Relaxed structures from a DFT study of a Ga dangling bond (backed by three N) near the interface of SiO2 on GaN(1-100)

They can include metastable forms and reference structures, such as a clean host or a free molecule. Learned potentials proposed many of the starting structures, and made any amorphous part.

A reaction's end (Ga80H5N80O70Si35, net moment 1 μB), relaxed in HSE06:
270
Lattice="12.7344 0 0 0 10.3688 0 -0.7418 0.9081 25.2844" pbc="T T T"
N 10.904 4.695 0.414
Ga 10.913 2.721 0.591
N 4.583 4.828 0.63
Ga 10.941 7.929 0.649
Ga 1.4 8.041 0.602
N 10.859 9.883 0.645
N 1.47 10.032 0.601
Ga 1.411 2.79 0.689
N 7.723 4.603 0.696
N 1.404 4.742 0.669
Ga 7.745 8.009 0.693
Ga 4.601 2.871 0.803
Ga 4.558 8.047 0.797
N 4.628 10.003 0.825
Ga 7.739 2.689 0.938
N 7.704 9.979 0.903
Ga 12.526 0.233 1.495
Ga 9.347 5.356 1.539
Ga 12.491 5.419 1.467
N 12.518 2.183 1.572
Ga 6.179 5.418 1.647
Ga 2.976 5.474 1.591
N 9.351 7.305 1.621
N 12.558 7.372 1.584
Ga 9.354 0.205 1.717
Ga 2.994 0.275 1.689
N 9.412 2.15 1.72
N 2.989 2.226 1.682
N 2.927 7.416 1.667
N 6.166 7.361 1.681
Ga 6.153 0.26 1.832
N 6.121 2.198 1.83
N 12.512 4.781 3.345
Ga 12.517 2.818 3.411
N 2.978 4.805 3.43
N 9.356 4.769 3.412
Ga 12.539 8.001 3.419
N 12.534 9.966 3.371
Ga 2.974 2.848 3.5
Ga 9.379 2.816 3.514
N 6.16 4.795 3.488
Ga 2.948 8.019 3.496
Ga 6.164 7.992 3.517
Ga 9.358 7.964 3.459
N 9.359 9.923 3.519
N 2.972 9.976 3.495
Ga 6.156 2.845 3.602
N 6.154 9.942 3.605
Ga 1.359 5.423 4.333
Ga 10.952 5.413 4.339
Ga 1.359 0.244 4.366
Ga 7.776 0.221 4.444
Ga 10.97 0.217 4.375
N 1.363 2.2 4.374
N 7.782 2.181 4.44
N 10.968 2.175 4.404
Ga 4.554 5.436 4.394
Ga 7.776 5.415 4.382
N 1.363 7.375 4.407
N 4.546 7.382 4.418
N 7.77 7.36 4.412
N 10.964 7.363 4.381
Ga 4.545 0.241 4.453
N 4.543 2.196 4.453
Ga 1.368 2.83 6.212
Ga 10.947 2.824 6.229
N 1.369 4.787 6.185
N 4.564 4.79 6.232
N 7.768 4.779 6.222
N 10.944 4.781 6.192
Ga 1.376 8.013 6.242
Ga 7.764 8.004 6.248
Ga 10.961 8.003 6.225
N 1.373 9.969 6.207
N 10.958 9.957 6.216
Ga 4.557 2.836 6.268
Ga 7.772 2.825 6.262
Ga 4.55 8.012 6.259
N 4.549 9.963 6.269
N 7.764 9.955 6.265
N -0.209 2.187 7.149
N 2.955 2.191 7.141
Ga 2.956 5.428 7.129
Ga 6.171 5.421 7.14
Ga 9.362 5.415 7.142
Ga 12.524 5.421 7.138
N 9.371 7.367 7.145
Ga 9.368 10.599 7.144
N 6.168 2.19 7.155
N 9.362 2.187 7.172
N -0.194 7.374 7.195
N 2.956 7.38 7.194
N 6.154 7.372 7.156
Ga -0.199 10.6 7.151
Ga 2.951 10.604 7.158
Ga 6.157 10.601 7.151
Ga -0.217 2.83 8.974
Ga 2.964 2.832 8.962
Ga 6.171 2.834 8.983
Ga 9.347 2.829 9.009
N -0.215 4.788 8.981
N 2.958 4.79 8.962
N 6.176 4.787 8.979
N 9.357 4.779 8.983
Ga -0.176 8.012 9.048
Ga 2.959 8.019 9.049
Ga 6.147 8.01 8.993
Ga 9.374 8.01 8.975
N -0.197 9.961 8.985
N 2.957 9.966 8.988
N 6.151 9.96 8.971
N 9.355 9.965 8.973
N 7.768 7.353 9.847
N 1.374 2.173 9.857
N 4.57 2.181 9.857
N 7.746 2.205 9.94
N 10.938 2.196 9.927
Ga 4.565 5.434 9.86
Ga 7.773 5.4 9.924
Ga 10.932 5.408 9.935
Ga 1.375 5.45 9.899
N 10.956 7.362 9.937
Ga 1.385 10.577 9.94
Ga 4.556 10.59 9.895
Ga 7.743 10.617 9.862
Ga 10.946 10.605 9.889
N 4.554 7.383 9.964
N 1.403 7.397 10.073
Ga 1.383 2.864 11.634
Ga 7.773 8.027 11.632
Ga 4.56 2.839 11.657
N 1.367 4.829 11.709
N 4.569 4.798 11.661
N 4.55 9.95 11.71
N 7.728 9.972 11.66
N 10.941 9.951 11.697
Ga 7.719 2.826 11.802
Ga 10.941 2.844 11.763
N 7.792 4.768 11.783
N 10.906 4.791 11.785
Ga 4.581 8.02 11.826
Ga 10.955 8.004 11.757
N 1.384 9.931 11.779
Ga 1.411 8.01 12.01
N 2.957 2.228 12.522
N 9.342 2.137 12.629
N -0.164 2.152 12.605
Ga 2.993 5.418 12.63
Ga 6.152 5.368 12.639
N 6.25 7.324 12.595
N 9.32 7.411 12.631
Ga 9.328 10.57 12.583
N 6.097 2.134 12.713
Ga -0.215 5.37 12.725
Ga 6.143 10.54 12.651
Ga -0.221 10.551 12.673
Ga 9.346 5.431 12.8
Ga 2.985 10.591 12.765
N -0.247 7.317 12.894
N 3.101 7.377 13.08
H 9.37 2.414 13.61
Si 2.913 2.895 14.149
O 2.939 4.476 14.141
Si 0.036 2.786 14.229
O -0.208 4.361 14.234
O 6.003 4.398 14.168
Si 6.371 7.959 14.238
Si 9.209 8.157 14.24
O 6.108 9.531 14.171
O -0.368 9.605 14.226
O 9.168 9.749 14.174
Si 5.764 2.83 14.319
Si 12.108 8.056 14.496
O 9.463 5.019 14.576
O 1.515 2.38 14.766
O 4.276 2.354 14.812
O 5.199 7.087 14.927
Si 3.628 7.506 14.861
O 7.821 7.582 14.873
O 10.579 7.694 14.932
O 11.673 1.936 15.049
O 6.669 2.146 15.432
H 1.163 10.288 15.498
H 1.853 10.529 15.605
O 0.156 7.427 15.749
O 3.694 8.947 15.657
O 2.832 6.477 15.809
Si 9.368 4.708 16.15
O 7.912 4.126 16.496
Si 11.378 2.295 16.592
O 10.404 3.549 16.592
Si 7.268 2.704 16.819
O 8.234 1.48 17.158
O 9.605 5.87 17.246
O 0.042 2.692 17.276
Si 3.921 9.153 17.276
O 10.768 1.029 17.379
Si 2.785 6.412 17.439
Si 0.098 7.592 17.372
O 0.408 9.156 17.62
O 2.835 10.273 17.705
O 1.248 6.583 17.905
O 3.648 7.691 17.929
O 5.314 9.603 17.99
O 6.294 2.981 18.058
O 3.413 5.087 18.11
Si 9.369 1.082 18.189
O 11.482 7.28 18.174
Si 1.465 9.967 18.514
Si 10.118 6.54 18.616
Si 0.454 2.485 18.82
O 9.05 10.031 18.805
O 0.846 0.952 19.09
O 1.667 3.45 19.106
O 8.946 7.52 19.131
O 9.445 2.243 19.314
Si 3.111 4.046 19.323
O 4.176 2.85 19.409
Si 5.755 2.576 19.515
Si 5.646 9.857 19.585
O 1.859 8.97 19.695
O 6.056 1.03 19.804
O 11.979 2.925 19.773
Si 8.567 8.908 19.838
O 10.441 5.611 19.928
O 6.955 8.998 20.046
Si 10.614 2.394 20.425
O 4.325 9.599 20.508
O 6.432 3.406 20.737
O 3.103 4.738 20.772
Si 2.947 8.798 20.854
O 10.895 0.912 20.964
O 3.386 7.275 20.967
O 8.181 5.332 21.155
O 5.491 5.79 21.222
O 9.438 9.095 21.207
Si 9.78 5.084 21.318
O 10.107 3.503 21.474
Si 6.715 4.775 21.542
Si 3.899 5.89 21.532
O 12.074 8.995 21.775
Si 10.723 9.91 21.793
O 2.079 9.186 22.149
O 10.358 5.761 22.707
Si 0.596 9.303 22.789
O 3.501 5.768 23.108
O 0.317 10.884 23.121
O 6.729 4.671 23.165
O 10.529 10.414 23.309
O 8.218 11.036 23.829
O 2.634 0.895 23.852
O 5.433 11.066 23.89
O 8.283 6.602 23.952
Si 9.888 6.458 24.102
O 5.64 6.802 24.127
O 0.567 8.438 24.147
Si 6.914 5.846 24.25
Si 9.751 1.026 24.287
Si 1.102 1.292 24.266
O 10.097 2.588 24.366
O 0.795 2.853 24.37
Si 4.05 6.604 24.366
O 10.454 7.913 24.374
Si 6.866 1.161 24.546
Si 4.038 1.297 24.503
O 4.087 2.889 24.548
O 3.489 8.082 24.518
H 7.041 8.723 24.463
O 6.956 2.732 24.662
H 0.694 5.983 24.988

A reaction's end (Ga80H5N80O70Si35, net moment 1 μB), relaxed in HSE06 under constraints:
270
Lattice="12.7344 0 0 0 10.3688 0 -0.7418 0.9081 25.2844" pbc="T T T"
N 10.895 4.704 0.425
Ga 10.906 2.73 0.601
N 4.574 4.837 0.635
Ga 1.393 8.047 0.614
N 1.463 10.037 0.61
Ga 1.404 2.796 0.695
N 7.715 4.611 0.705
N 1.396 4.748 0.678
Ga 10.933 7.937 0.659
Ga 7.738 8.018 0.702
N 10.852 9.891 0.653
Ga 4.593 2.879 0.809
Ga 4.551 8.056 0.809
N 4.621 10.012 0.834
Ga 7.732 2.697 0.945
N 7.697 9.988 0.91
Ga 12.52 0.24 1.503
Ga 9.339 5.364 1.549
Ga 12.483 5.425 1.477
N 12.511 2.189 1.579
Ga 2.968 5.48 1.599
N 9.343 7.312 1.63
N 12.55 7.378 1.594
Ga 9.347 0.213 1.726
Ga 2.987 0.282 1.697
N 2.982 2.233 1.69
N 9.404 2.157 1.728
Ga 6.17 5.426 1.655
N 2.92 7.422 1.677
N 6.159 7.369 1.69
Ga 6.147 0.268 1.84
N 6.113 2.206 1.837
Ga 12.51 2.823 3.419
N 2.971 4.81 3.438
N 9.348 4.775 3.421
N 12.505 4.786 3.354
Ga 12.531 8.007 3.428
N 12.527 9.972 3.379
Ga 9.371 2.822 3.523
Ga 2.967 2.854 3.508
N 6.153 4.801 3.496
Ga 2.941 8.024 3.505
Ga 6.158 7.998 3.526
Ga 9.351 7.97 3.468
N 9.351 9.929 3.527
N 2.965 9.982 3.504
Ga 6.149 2.852 3.61
N 6.148 9.948 3.613
Ga 1.351 5.428 4.342
Ga 10.945 5.418 4.348
Ga 1.352 0.249 4.374
Ga 10.962 0.222 4.382
N 1.356 2.205 4.382
N 7.775 2.187 4.448
N 10.961 2.18 4.412
Ga 4.547 5.442 4.403
Ga 7.769 5.421 4.392
N 1.355 7.38 4.415
N 4.539 7.387 4.425
N 7.763 7.365 4.42
N 10.957 7.368 4.39
Ga 4.539 0.246 4.46
Ga 7.77 0.227 4.454
N 4.537 2.202 4.46
Ga 1.361 2.834 6.22
Ga 10.94 2.828 6.237
N 1.362 4.79 6.194
N 4.557 4.794 6.24
N 7.762 4.784 6.232
N 10.937 4.784 6.201
Ga 10.955 8.006 6.233
N 1.366 9.972 6.214
N 10.95 9.961 6.223
Ga 4.551 2.84 6.275
Ga 7.766 2.829 6.271
Ga 1.368 8.016 6.25
Ga 4.544 8.015 6.266
Ga 7.759 8.008 6.256
N 4.543 9.966 6.275
N 7.758 9.96 6.275
N 2.948 2.194 7.147
Ga 2.949 5.43 7.138
Ga 6.164 5.425 7.149
Ga 12.517 5.424 7.148
N 6.161 2.194 7.163
N 9.356 2.19 7.182
N 12.518 2.19 7.156
Ga 9.357 5.418 7.153
N -0.201 7.377 7.203
N 2.95 7.383 7.199
N 6.148 7.375 7.161
N 9.365 7.37 7.154
Ga -0.208 10.603 7.157
Ga 2.945 10.607 7.162
Ga 6.149 10.605 7.159
Ga 9.363 10.602 7.155
Ga -0.225 2.833 8.981
Ga 2.957 2.833 8.969
Ga 6.164 2.837 8.99
Ga 9.343 2.831 9.02
N -0.222 4.79 8.991
N 2.951 4.792 8.97
N 6.17 4.79 8.989
N 9.354 4.781 8.995
Ga 6.143 8.011 8.997
Ga 9.371 8.012 8.983
N -0.208 9.962 8.989
N 2.95 9.967 8.99
N 6.143 9.962 8.98
N 9.352 9.968 8.985
Ga -0.182 8.012 9.056
Ga 2.951 8.021 9.054
N 1.367 2.174 9.862
N 4.564 2.182 9.863
N 7.74 2.208 9.947
N 10.933 2.197 9.94
Ga 4.557 5.435 9.87
Ga 7.768 5.402 9.933
Ga 1.369 5.452 9.909
N 7.764 7.355 9.85
N 10.951 7.364 9.95
Ga 1.373 10.577 9.935
Ga 4.548 10.59 9.9
Ga 7.737 10.621 9.866
Ga 10.942 10.605 9.905
Ga 10.928 5.409 9.951
N 4.55 7.385 9.964
N 1.397 7.397 10.078
Ga 1.372 2.868 11.639
Ga 7.771 8.03 11.633
Ga 4.555 2.84 11.663
N 1.361 4.83 11.718
N 4.562 4.793 11.672
N 10.941 9.949 11.719
N 4.528 9.954 11.719
N 7.72 9.975 11.661
Ga 7.714 2.829 11.81
Ga 10.939 2.845 11.777
N 7.787 4.77 11.793
N 10.905 4.793 11.804
Ga 4.577 8.016 11.824
Ga 10.953 8.001 11.772
N 1.375 9.929 11.76
Ga 1.413 8.007 12.019
N 2.949 2.224 12.518
N -0.167 2.143 12.614
N 9.336 2.14 12.637
Ga 6.145 5.371 12.645
N 6.25 7.326 12.586
N 9.313 7.416 12.64
Ga 9.319 10.575 12.587
N 6.092 2.133 12.72
Ga -0.214 5.367 12.749
Ga 2.99 5.405 12.652
Ga -0.215 10.542 12.688
Ga 6.134 10.539 12.653
Ga 2.958 10.616 12.695
Ga 9.339 5.437 12.812
N -0.249 7.322 12.911
N 3.109 7.362 13.062
H 9.363 2.411 13.62
Si 0.04 2.759 14.243
Si 2.896 2.861 14.161
O -0.179 4.338 14.248
O 2.887 4.445 14.156
O 5.99 4.398 14.171
Si 6.354 7.953 14.234
Si 9.195 8.172 14.245
O 6.095 9.525 14.166
O 9.14 9.764 14.179
H 2.847 10.245 14.184
Si 5.758 2.831 14.325
O -0.29 9.62 14.27
Si 12.123 8.07 14.516
O 9.463 5.043 14.592
H 1.857 8.838 14.596
O 1.51 2.294 14.776
O 4.273 2.345 14.811
O 5.175 7.067 14.891
Si 3.607 7.534 14.871
O 7.808 7.587 14.874
O 10.579 7.744 14.93
O 11.654 1.935 15.061
O 6.667 2.159 15.443
O 3.805 8.946 15.707
O 2.825 6.505 15.836
O 0.114 7.388 15.778
Si 9.362 4.727 16.165
O 7.902 4.15 16.512
Si 11.371 2.313 16.601
O 10.386 3.557 16.6
Si 7.274 2.717 16.826
O 8.258 1.501 17.145
O 0.037 2.738 17.267
O 9.616 5.888 17.259
Si 3.934 9.173 17.315
O 10.782 1.051 17.414
Si 0.087 7.603 17.393
Si 2.778 6.44 17.466
O 0.417 9.174 17.587
O 2.815 10.296 17.654
O 1.241 6.606 17.936
O 3.635 7.717 17.972
O 6.309 2.966 18.078
O 3.408 5.11 18.128
O 5.306 9.636 18.053
Si 9.368 1.094 18.2
O 11.476 7.317 18.214
Si 1.46 10 18.488
Si 10.113 6.56 18.636
Si 0.443 2.519 18.812
O 9.031 10.041 18.803
O 0.835 0.983 19.058
O 1.65 3.483 19.125
O 8.932 7.532 19.146
O 9.424 2.245 19.335
Si 3.108 4.053 19.328
O 4.16 2.842 19.376
Si 5.74 2.586 19.528
Si 5.641 9.875 19.645
O 1.857 9.031 19.691
O 11.96 2.944 19.762
O 6.042 1.05 19.869
O 10.433 5.625 19.943
Si 8.562 8.924 19.851
O 6.954 9.016 20.087
Si 10.607 2.405 20.431
O 4.322 9.593 20.561
O 6.387 3.449 20.741
O 3.141 4.716 20.79
O 3.33 7.264 20.932
Si 2.927 8.802 20.857
O 10.906 0.927 20.97
O 8.172 5.341 21.169
O 5.491 5.849 21.237
O 9.44 9.115 21.213
Si 9.771 5.093 21.331
O 10.104 3.513 21.483
Si 6.697 4.808 21.55
Si 3.892 5.91 21.531
O 12.065 8.999 21.785
Si 10.724 9.925 21.8
O 2.063 9.169 22.159
O 10.351 5.769 22.719
Si 0.585 9.3 22.802
O 3.493 5.798 23.107
O 0.314 10.883 23.13
O 6.706 4.688 23.172
O 10.525 10.429 23.315
O 8.212 11.045 23.837
O 2.629 0.898 23.858
O 5.428 11.075 23.899
O 8.274 6.608 23.961
Si 9.879 6.467 24.113
O 5.633 6.82 24.145
O 0.553 8.438 24.162
Si 9.744 1.036 24.295
Si 1.097 1.294 24.274
Si 6.903 5.857 24.261
O 10.089 2.598 24.376
O 0.789 2.855 24.378
Si 4.042 6.621 24.374
O 10.443 7.923 24.383
Si 4.031 1.304 24.511
O 3.479 8.097 24.529
H 7.04 8.734 24.471
Si 6.86 1.171 24.553
O 4.077 2.896 24.555
O 6.95 2.743 24.667
H 0.685 5.991 24.997
